Relaxed crystal structures

SrZrTeO6 (P312), relaxed in HSE06:
{"group": "P312", "cell": {"a": 5.398, "c": 5.297}, "sites": [["Sr", "1a", 0, 0, 0], ["Zr", "1d", "1/3", "2/3", 0.5], ["Te", "1f", "2/3", "1/3", 0.5], ["O", "6l", 0.3891, 0.024, 0.7039]]}

In2TeO6 (P42/mnm), relaxed in HSE06:
{"group": "P4_2/mnm", "cell": {"a": 4.801, "c": 9.593}, "sites": [["Te", "2a", 0, 0, 0], ["In", "4e", 0, 0, 0.3348], ["O", "4f", 0.284, 0.284, 0], ["O", "8j", 0.3142, 0.3142, 0.3488]]}

InGaTeO6 (P312), relaxed in HSE06:
{"group": "P312", "cell": {"a": 5.067, "c": 4.611}, "sites": [["In", "1a", 0, 0, 0], ["Ga", "1d", "1/3", "2/3", 0.5], ["Te", "1f", "2/3", "1/3", 0.5], ["O", "6l", 0.3601, 0.0084, 0.728]]}

MgHfTeO6 (P312), relaxed in HSE06:
{"group": "P312", "cell": {"a": 5.069, "c": 4.553}, "sites": [["Hf", "1a", 0, 0, 0], ["Mg", "1d", "1/3", "2/3", 0.5], ["Te", "1f", "2/3", "1/3", 0.5], ["O", "6l", 0.3509, 0.0214, 0.7341]]}

In2TeO6 (P321), relaxed in HSE06:
{"group": "P321", "cell": {"a": 8.906, "c": 4.844}, "sites": [["In", "3e", 0.3694, 0, 0], ["In", "3f", 0.7059, 0, 0.5], ["Te", "1a", 0, 0, 0], ["Te", "2d", "1/3", "2/3", 0.4905], ["O", "6g", 0.0874, 0.2055, 0.2178], ["O", "6g", 0.1289, 0.5878, 0.2684], ["O", "6g", 0.2207, 0.4605, 0.7125]]}

In2TeO6 (P312), relaxed in HSE06:
{"group": "P312", "cell": {"a": 5.288, "c": 4.571}, "sites": [["In", "1a", 0, 0, 0], ["In", "1d", "1/3", "2/3", 0.5], ["Te", "1f", "2/3", "1/3", 0.5], ["O", "6l", 0.363, 0.0304, 0.7336]]}

InGaTeO6 (P321), relaxed in HSE06:
{"group": "P321", "cell": {"a": 8.649, "c": 4.715}, "sites": [["In", "3e", 0.3668, 0, 0], ["Ga", "3f", 0.7016, 0, 0.5], ["Te", "1a", 0, 0, 0], ["Te", "2d", "1/3", "2/3", 0.4917], ["O", "6g", 0.1005, 0.2108, 0.2286], ["O", "6g", 0.1226, 0.5902, 0.2712], ["O", "6g", 0.2266, 0.4514, 0.7119]]}
